Relaxed structures from a DFT study of these cases:
- rutile TiO2 with 1 Al for Ti and 1 interstitial H in 16 formula units; lowest arrangement found, stress-free
- anatase TiO2 with 1 Al for Ti and 1 interstitial H in 16 formula units; lowest arrangement found, stress-free

They can include metastable forms, forms that only their symmetry keeps from distorting, and reference structures, such as a clean host or a free molecule. Many lattices were held, and may come from another functional. Learned potentials proposed many of the starting structures, and made any amorphous part.

A crystal, started in the rutile structure (1 Al, 1 H, 32 O and 15 Ti atoms), loosely relaxed in PBEsol with the lattice free:
49
Lattice="4.6112 4.5418 5.8757 4.6115 4.537 -5.8722 -4.644 4.5698 -5.8719" pbc="T T T"
O 0.873 8.186 -10.293
O 1.413 10.467 -8.821
Ti -2.136 6.768 -7.366
O 0.859 8.183 -7.356
Ti 2.414 11.32 -7.354
Ti 2.213 6.822 -7.343
O -3.178 5.916 -5.901
O 1.421 5.885 -5.886
O 3.166 7.722 -5.887
O 1.421 10.458 -5.883
Ti 4.535 9.183 -5.786
O 0.865 3.628 -4.378
O 3.745 5.444 -4.423
O -0.884 5.454 -4.399
Ti -2.251 6.747 -4.436
Ti 2.289 6.817 -4.417
O 0.865 8.179 -4.419
O 5.48 8.165 -4.438
O 3.721 9.993 -4.384
O -1.429 3.209 -2.954
O 3.206 3.177 -2.954
Al -0.025 4.566 -2.963
Ti 4.646 4.576 -2.958
O 6.048 10.431 -2.951
O 1.4 5.853 -2.94
O 3.178 7.694 -2.945
Ti 4.686 8.958 -2.946
Ti 0 9.104 -2.933
O 1.439 10.444 -2.945
H 0.169 2.702 -1.525
O 0.774 3.49 -1.545
O -0.869 5.449 -1.516
O 3.744 5.443 -1.481
Ti 2.235 6.739 -1.498
O 5.504 8.148 -1.457
O 0.861 8.174 -1.48
O 3.758 9.974 -1.474
O 3.203 3.177 -0.024
Ti 4.633 4.578 0.006
O 1.413 5.871 -0.028
O 3.181 7.713 -0.016
O 7.82 7.712 -0.01
Ti 4.609 9.009 0.006
Ti -0.001 9.116 -0.008
O 3.751 5.453 1.455
Ti 2.349 6.873 1.503
Ti 6.842 6.866 1.472
O 3.2 3.184 2.922
O 3.794 5.509 4.388

A crystal, started in the rutile structure (AlTi15HO32), loosely relaxed in PBEsol with the lattice free:
{"group": "Cm", "cell": {"a": 12.948, "b": 11.761, "c": 9.107, "beta": 134.34}, "sites": [["Al", "2a", 0.1208, 0.5, 0.4973], ["H", "2a", 0.3543, 0, 0.7754], ["O", "2a", 0.2736, 0.5, 0.7951], ["O", "2a", 0.2769, 0, 0.3016], ["O", "2a", 0.2784, 0.5, 0.3037], ["O", "2a", 0.29, 0, 0.7991], ["O", "2a", 0.4618, 0.5, 0.1841], ["O", "2a", 0.4622, 0, 0.6964], ["O", "2a", 0.4674, 0.5, 0.6945], ["O", "2a", 0.4703, 0, 0.1999], ["O", "4b", 0.0266, 0.1246, 0.0015], ["O", "4b", 0.0267, 0.1257, 0.5039], ["O", "4b", 0.0278, 0.3782, 0.5046], ["O", "4b", 0.03, 0.3752, 0.0079], ["O", "4b", 0.2138, 0.1243, 0.4896], ["O", "4b", 0.2158, 0.3774, 0.4936], ["O", "4b", 0.2174, 0.3743, 0.9912], ["O", "4b", 0.2193, 0.1237, 0.9921], ["O", "4b", 0.2766, 0.2497, 0.3025], ["O", "4b", 0.2794, 0.2481, 0.8055], ["O", "4b", 0.4672, 0.2501, 0.6952], ["O", "4b", 0.4683, 0.2527, 0.1943], ["Ti", "2a", 0.1007, 0, 0.4709], ["Ti", "2a", 0.1288, 0, 0.0068], ["Ti", "2a", 0.1348, 0.5, 0.0128], ["Ti", "4b", 0.1234, 0.252, 0.0064], ["Ti", "4b", 0.1311, 0.2439, 0.5069], ["Ti", "4b", 0.3655, 0.3757, 0.9809], ["Ti", "4b", 0.3676, 0.3743, 0.5065], ["Ti", "4b", 0.3827, 0.1292, 0.0247], ["Ti", "4b", 0.385, 0.1248, 0.5031]]}

A crystal, started in the rutile structure (1 Al, 1 H, 32 O and 15 Ti atoms), loosely relaxed in PBEsol with the lattice free:
49
Lattice="4.5536 4.6196 5.8768 4.5526 4.6203 -5.8766 -4.5714 4.6381 -5.8774" pbc="T T T"
O 0.873 8.375 -10.283
Ti 2.197 7.134 -7.365
O 0.857 8.418 -7.369
Ti 2.222 11.441 -7.37
Ti -0.068 4.678 -5.877
O 1.328 6.096 -5.908
O 3.169 7.819 -5.899
O 3.144 12.435 -5.905
Ti -4.411 4.669 -5.846
O 0.873 8.374 -4.457
O 0.888 3.758 -4.435
O -0.946 5.526 -4.434
O 3.61 5.497 -4.441
Ti 2.254 6.88 -4.447
O 5.445 8.374 -4.427
O 3.61 10.144 -4.434
O -1.384 3.197 -2.96
Ti 4.393 4.568 -2.965
O 1.346 6.066 -2.963
O 5.882 6.052 -2.98
O -1.408 7.815 -2.958
O 3.157 7.832 -2.964
Ti 0.144 9.288 -3.015
O 5.879 10.717 -2.952
O 3.142 3.189 -2.921
Ti 0.053 4.598 -2.924
Ti 4.493 9.293 -2.899
Al 2.238 2.308 -1.49
O 0.907 3.736 -1.489
O -0.943 5.494 -1.497
O 3.603 5.523 -1.493
Ti 2.281 6.993 -1.488
O 0.876 8.37 -1.492
O 5.479 8.429 -1.498
H 7.246 9.377 -1.492
O 3.58 10.161 -1.49
O 1.316 1.431 -0.082
O 3.143 3.191 -0.064
Ti 0.034 4.616 0.023
Ti 4.391 4.568 -0.017
O 1.346 6.067 -0.02
O 5.882 6.053 -0.006
O 3.159 7.831 -0.02
Ti 6.849 6.962 1.37
Ti 2.295 2.344 1.523
O 3.611 5.497 1.458
Ti 2.254 6.88 1.472
O 5.871 6.051 2.975
O 3.456 5.398 4.384

A crystal, started in the rutile structure (AlTi15HO32), loosely relaxed in PBEsol with the lattice free:
{"group": "Cm", "cell": {"a": 12.941, "b": 11.76, "c": 9.11, "beta": 134.4}, "sites": [["Al", "2a", 0.12, 0, 0.9858], ["H", "2a", 0.3608, 0, 0.2744], ["O", "2a", 0.2838, 0, 0.8016], ["O", "2a", 0.284, 0.5, 0.8037], ["O", "2a", 0.285, 0.5, 0.3057], ["O", "2a", 0.2908, 0, 0.2882], ["O", "2a", 0.4687, 0, 0.1963], ["O", "2a", 0.4723, 0, 0.691], ["O", "2a", 0.4742, 0.5, 0.1957], ["O", "2a", 0.4743, 0.5, 0.695], ["O", "4b", 0.0341, 0.3746, 0.005], ["O", "4b", 0.0343, 0.1249, 0.5038], ["O", "4b", 0.0344, 0.1219, 0.0043], ["O", "4b", 0.0346, 0.3755, 0.5053], ["O", "4b", 0.2203, 0.1228, 0.9888], ["O", "4b", 0.2238, 0.3744, 0.9949], ["O", "4b", 0.2246, 0.1237, 0.4903], ["O", "4b", 0.2247, 0.3744, 0.4935], ["O", "4b", 0.283, 0.2501, 0.8017], ["O", "4b", 0.2864, 0.2499, 0.3072], ["O", "4b", 0.4742, 0.2495, 0.195], ["O", "4b", 0.475, 0.2511, 0.6958], ["Ti", "2a", 0.1266, 0.5, 0.9978], ["Ti", "2a", 0.1314, 0, 0.4994], ["Ti", "2a", 0.1409, 0.5, 0.5125], ["Ti", "4b", 0.1275, 0.2524, 0.5025], ["Ti", "4b", 0.138, 0.253, 0.0127], ["Ti", "4b", 0.3712, 0.1245, 0.9983], ["Ti", "4b", 0.3821, 0.3779, 0.5018], ["Ti", "4b", 0.3841, 0.1314, 0.5152], ["Ti", "4b", 0.3905, 0.3739, 0.0047]]}

A crystal, started in the rutile structure (1 Al, 1 H, 32 O and 15 Ti atoms), loosely relaxed in PBEsol with the lattice free:
49
Lattice="4.5402 4.6155 5.8815 4.5421 4.6144 -5.8822 -4.5644 4.6387 -5.8807" pbc="T T T"
O 0.941 8.326 -10.296
Ti 0.134 9.154 -8.869
O -1.347 7.786 -8.802
Ti -2.261 6.825 -7.327
Ti 2.323 6.995 -7.26
O 0.91 8.369 -7.325
Ti 2.246 11.53 -7.335
O 1.373 6.048 -5.867
O -1.356 7.792 -5.866
O 3.198 7.801 -5.867
O 3.174 12.421 -5.866
Ti 4.506 13.847 -5.862
Ti 0.08 9.212 -5.772
O 0.939 3.733 -4.392
O -0.908 5.5 -4.391
O 3.66 5.451 -4.382
Ti -2.249 6.966 -4.416
O 5.479 8.345 -4.397
O 0.893 8.365 -4.367
O 3.629 10.118 -4.393
Ti 2.321 11.547 -4.362
Ti 2.293 6.839 -4.338
O 5.929 10.669 -2.966
O -1.35 3.176 -2.949
Ti -0.05 4.557 -2.913
O 5.893 6.016 -2.908
O 1.362 6.074 -2.913
O -1.378 7.816 -2.917
O 3.197 7.794 -2.921
Ti 4.683 9.326 -2.93
O 1.001 3.785 -1.459
H 2.673 4.773 -1.482
O 3.47 5.373 -1.462
O -0.915 5.499 -1.454
Ti 2.263 7.127 -1.461
O 5.477 8.347 -1.45
O 0.887 8.394 -1.458
O 3.632 10.102 -1.452
O 1.368 1.409 0.024
Ti 0.112 4.722 0.013
O 5.888 6.025 -0.002
O 1.373 6.071 0.049
O 3.197 7.791 0.046
Ti 4.556 9.184 0.051
O 3.63 5.496 1.476
Al 2.303 6.908 1.484
Ti 4.456 4.675 2.948
O 5.901 6.035 2.956
O 3.631 5.491 4.445

A crystal, started in the rutile structure (1 Al, 1 H, 32 O and 15 Ti atoms), relaxed in PBEsol with the lattice free:
49
Lattice="4.6436 4.5776 5.8733 4.6441 4.5774 -5.8736 -4.6075 4.5414 -5.8732" pbc="T T T"
O 0.921 8.173 -10.254
O 1.467 10.481 -8.807
O 0.913 8.184 -7.356
Ti 2.399 6.982 -7.284
Ti 2.348 11.392 -7.349
O -3.177 5.905 -5.867
O 1.457 5.922 -5.876
O 1.46 10.489 -5.872
O 3.218 7.745 -5.837
O 0.889 3.65 -4.405
O -0.869 5.472 -4.403
O 3.758 5.466 -4.402
Ti 2.301 6.78 -4.422
O 0.909 8.188 -4.415
O 5.513 8.215 -4.395
O 3.777 10.047 -4.405
Ti 4.449 9.032 -2.95
O -1.421 3.188 -2.937
O 3.195 3.201 -2.934
Ti 4.614 4.574 -2.919
Ti 0.058 4.651 -2.937
O 1.447 5.924 -2.899
O 3.176 7.723 -2.897
Ti 0.154 9.07 -2.922
H 6.813 9.57 -2.94
O 6.198 10.35 -2.942
O 1.48 10.479 -2.935
Ti 2.299 2.323 -1.457
O 0.885 3.645 -1.464
O -0.869 5.47 -1.461
O 3.738 5.488 -1.471
Al 2.332 6.821 -1.47
O 0.937 8.171 -1.455
O 5.516 8.214 -1.475
O 3.779 10.05 -1.47
O 3.193 3.206 0.004
Ti 4.569 4.643 0.019
Ti 0.152 4.664 0.022
O 1.479 5.939 -0.027
O 3.231 7.753 -0.049
O 7.844 7.777 0.002
Ti 4.677 9.128 -0.042
Ti 2.409 6.993 1.41
Ti 2.303 2.275 1.472
O 3.775 5.488 1.48
Ti 6.94 6.894 1.453
O 3.161 3.253 2.94
O 3.786 5.472 4.407
Ti 4.63 4.579 5.836

A crystal, started in the rutile structure (1 Al, 1 H, 32 O and 15 Ti atoms), relaxed in r2SCAN+rVV10 with the lattice free:
49
Lattice="4.6332 4.5701 5.8926 4.6336 4.5695 -5.8925 -4.5981 4.5345 -5.8921" pbc="T T T"
O 0.916 8.159 -10.289
O 1.461 10.463 -8.836
O 0.909 8.172 -7.38
Ti 2.341 11.373 -7.369
Ti 2.405 6.971 -7.305
O -3.169 5.893 -5.887
O 1.455 5.913 -5.895
O 3.214 7.739 -5.857
O 1.455 10.471 -5.891
O 0.888 3.643 -4.422
O -0.866 5.463 -4.419
O 3.749 5.46 -4.418
Ti 2.293 6.767 -4.427
O 0.908 8.175 -4.428
O 5.503 8.202 -4.408
O 3.768 10.032 -4.417
Ti 4.441 9.015 -2.956
O 6.172 10.345 -2.952
O -1.416 3.186 -2.949
O 3.185 3.199 -2.945
Ti 0.055 4.633 -2.943
Ti 4.603 4.568 -2.925
O 1.445 5.914 -2.905
O 3.167 7.71 -2.9
Ti 0.149 9.049 -2.928
H 6.779 9.578 -2.949
O 1.477 10.46 -2.945
Ti 2.296 2.313 -1.46
O 0.883 3.636 -1.468
O -0.868 5.46 -1.467
O 3.726 5.483 -1.476
Al 2.325 6.809 -1.475
O 0.937 8.154 -1.462
O 5.507 8.202 -1.481
O 3.77 10.036 -1.476
O 3.221 7.742 -0.056
O 3.185 3.201 0.004
Ti 4.558 4.633 0.016
Ti 0.146 4.652 0.022
O 1.475 5.931 -0.033
O 7.828 7.763 0.002
Ti 4.67 9.118 -0.038
Ti 2.407 6.978 1.405
Ti 2.3 2.271 1.479
O 3.763 5.481 1.483
Ti 6.928 6.878 1.462
O 3.164 3.237 2.949
O 3.776 5.464 4.421
Ti 4.623 4.566 5.859

A crystal, started in the rutile structure (1 Al, 1 H, 32 O and 15 Ti atoms), relaxed in LDA with the lattice free:
49
Lattice="4.6084 4.5229 5.8321 4.6091 4.5228 -5.8326 -4.5746 4.4893 -5.832" pbc="T T T"
O 0.903 8.066 -10.184
O 1.463 10.348 -8.747
O 0.897 8.079 -7.302
Ti 2.39 6.882 -7.233
O -3.148 5.829 -5.827
O 1.454 5.843 -5.84
O 3.193 7.671 -5.797
O 1.453 10.358 -5.832
O 0.873 3.6 -4.375
O -0.858 5.425 -4.375
O 3.738 5.414 -4.374
Ti 2.285 6.701 -4.383
O 0.894 8.083 -4.386
O 5.461 8.108 -4.364
O 3.753 9.946 -4.374
O -1.421 3.167 -2.918
O 3.163 3.177 -2.915
Ti 4.585 4.523 -2.898
Ti 0.048 4.587 -2.913
O 1.441 5.845 -2.88
O 3.145 7.644 -2.877
Ti 4.424 8.935 -2.925
Ti 0.141 8.965 -2.901
H 6.773 9.411 -2.919
O 6.165 10.206 -2.922
O 1.473 10.35 -2.916
O 0.867 3.593 -1.456
O -0.86 5.422 -1.452
O 3.715 5.436 -1.462
Al 2.313 6.74 -1.459
Ti 6.896 6.774 -1.458
O 5.465 8.109 -1.468
O 3.756 9.95 -1.461
Ti 2.284 2.292 -1.448
O 0.923 8.064 -1.446
O 3.2 7.675 -0.051
O 3.161 3.182 0.004
Ti 0.134 4.598 0.019
Ti 4.543 4.577 0.011
O 1.471 5.858 -0.025
O 7.777 7.699 0
Ti 0.03 9.002 -0.027
Ti 4.635 9.022 -0.031
Ti 6.892 6.81 1.449
Ti 2.394 6.889 1.397
Ti 2.282 2.253 1.461
O 3.754 5.438 1.471
O 3.12 3.246 2.918
O 3.766 5.423 4.374
